Relaxed structures: Fm-3m Cu(110) on R3m CsGeI3(11-20)

6 cells of Cu(110) on 1 of CsGeI3(11-20), with [1-1-1] along [1-10-1]; the film is strained by −1.8% and −4.6% in the plane and +3.8% along its normal. The learned potential PET-MAD placed the film on the substrate, for up to three pairs of terminations. DFT then relaxed up to 6 Å on each side of the interface, with the rest of the substrate held and the rest of the film rigid, and the same atoms of each slab alone.

The interface (Cs6Cu60Ge6I18), relaxed in r2SCAN+rVV10:
90
Lattice="5.9553 0 0 0.2331 8.5009 0 0 0 51.2" pbc="T T F"
I 3.172 2.799 6.787
Ge 3.184 0.594 8.378
I 5.899 0.033 8.463
Cs 0.163 4.217 8.941
I 3.145 6.309 10.692
I 3.036 1.965 10.758
I 6.019 4.215 12.799
Ge 3.276 4.501 12.799
Cs 6.187 8.499 12.799
I 3.01 2.07 14.903
I 3.126 6.321 14.865
Ge 3.16 0.25 16.968
Cs 6.07 4.248 16.968
I 6.135 8.465 16.968
I 3.01 2.07 19.034
I 3.126 6.321 19.072
I 6.019 4.215 21.138
Ge 3.276 4.501 21.138
Cs 6.187 8.499 21.138
I 3.01 2.07 23.242
I 3.126 6.321 23.204
Ge 3.16 0.25 25.308
Cs 6.07 4.248 25.308
I 6.135 8.465 25.308
I 3.083 2.118 27.41
I 3.274 6.258 27.698
Cs 0.321 8.263 28.862
I 0.314 4.258 30.401
I 3.065 0.241 31.088
Ge 3.189 4.48 31.501
Cu 3.132 2.316 32.777
Cu 5.198 3.661 32.758
Cu 1.14 5.209 32.766
Cu 3.197 6.596 32.766
Cu 1.089 0.888 32.874
Cu 5.246 7.992 32.873
Cu 3.167 4.443 34.048
Cu 5.099 1.61 34.132
Cu 1.165 3.022 34.111
Cu 5.168 5.858 34.097
Cu 1.234 7.265 34.124
Cu 3.051 0.193 34.196
Cu 1.084 0.902 35.441
Cu 3.116 2.328 35.413
Cu 5.131 3.74 35.385
Cu 1.2 5.139 35.391
Cu 3.216 6.552 35.409
Cu 5.248 7.972 35.441
Cu 3.049 0.187 36.73
Cu 5.068 1.61 36.736
Cu 1.136 3.03 36.721
Cu 3.166 4.439 36.707
Cu 5.193 5.845 36.718
Cu 1.262 7.266 36.734
Cu 1.083 0.899 38.021
Cu 3.1 2.316 38.022
Cu 5.129 3.729 38.016
Cu 1.2 5.146 38.015
Cu 3.23 6.559 38.021
Cu 5.248 7.975 38.022
Cu 3.048 0.187 39.319
Cu 5.072 1.603 39.319
Cu 1.141 3.02 39.319
Cu 3.165 4.437 39.319
Cu 5.189 5.854 39.319
Cu 1.258 7.271 39.319
Cu 1.083 0.895 40.605
Cu 3.107 2.312 40.605
Cu 5.131 3.729 40.605
Cu 1.199 5.146 40.605
Cu 3.223 6.562 40.605
Cu 5.247 7.979 40.605
Cu 3.05 0.189 41.89
Cu 5.074 1.606 41.89
Cu 1.142 3.022 41.89
Cu 3.166 4.439 41.89
Cu 5.19 5.856 41.89
Cu 1.259 7.273 41.89
Cu 1.083 0.896 43.212
Cu 3.107 2.313 43.212
Cu 5.131 3.729 43.212
Cu 1.199 5.146 43.212
Cu 3.223 6.563 43.212
Cu 5.247 7.98 43.212
Cu 3.048 0.188 44.427
Cu 5.072 1.605 44.427
Cu 1.14 3.021 44.427
Cu 3.164 4.438 44.427
Cu 5.188 5.855 44.427
Cu 1.257 7.272 44.427

The strained slab of Fm-3m Cu(110) alone (Cu60), relaxed in r2SCAN+rVV10:
60
Lattice="5.9553 0 0 0.2331 8.5009 0 0 0 25.6" pbc="T T F"
Cu 1.085 0.879 7.007
Cu 3.108 2.296 7.007
Cu 5.132 3.713 7.007
Cu 1.201 5.13 7.007
Cu 3.225 6.546 7.007
Cu 5.249 7.963 7.007
Cu 3.05 0.171 8.222
Cu 5.074 1.588 8.222
Cu 1.143 3.004 8.222
Cu 3.167 4.421 8.222
Cu 5.191 5.838 8.222
Cu 1.259 7.255 8.222
Cu 1.085 0.879 9.564
Cu 3.109 2.296 9.564
Cu 5.133 3.713 9.564
Cu 1.201 5.129 9.564
Cu 3.225 6.546 9.564
Cu 5.249 7.963 9.564
Cu 3.05 0.17 10.852
Cu 5.074 1.587 10.852
Cu 1.143 3.004 10.852
Cu 3.167 4.421 10.852
Cu 5.191 5.838 10.852
Cu 1.259 7.255 10.852
Cu 1.085 0.879 12.155
Cu 3.109 2.296 12.155
Cu 5.133 3.712 12.155
Cu 1.201 5.129 12.155
Cu 3.225 6.546 12.155
Cu 5.249 7.963 12.155
Cu 3.05 0.17 13.444
Cu 5.074 1.587 13.444
Cu 1.143 3.004 13.444
Cu 3.167 4.421 13.444
Cu 5.191 5.837 13.444
Cu 1.26 7.254 13.444
Cu 1.085 0.879 14.73
Cu 3.109 2.296 14.73
Cu 5.133 3.712 14.73
Cu 1.201 5.129 14.73
Cu 3.225 6.546 14.73
Cu 5.249 7.963 14.73
Cu 3.052 0.172 16.015
Cu 5.076 1.589 16.015
Cu 1.144 3.006 16.015
Cu 3.168 4.423 16.015
Cu 5.192 5.84 16.015
Cu 1.261 7.256 16.015
Cu 1.085 0.879 17.337
Cu 3.109 2.296 17.337
Cu 5.133 3.713 17.337
Cu 1.201 5.13 17.337
Cu 3.225 6.547 17.337
Cu 5.249 7.964 17.337
Cu 3.05 0.171 18.552
Cu 5.074 1.588 18.552
Cu 1.142 3.005 18.552
Cu 3.166 4.422 18.552
Cu 5.19 5.839 18.552
Cu 1.259 7.255 18.552
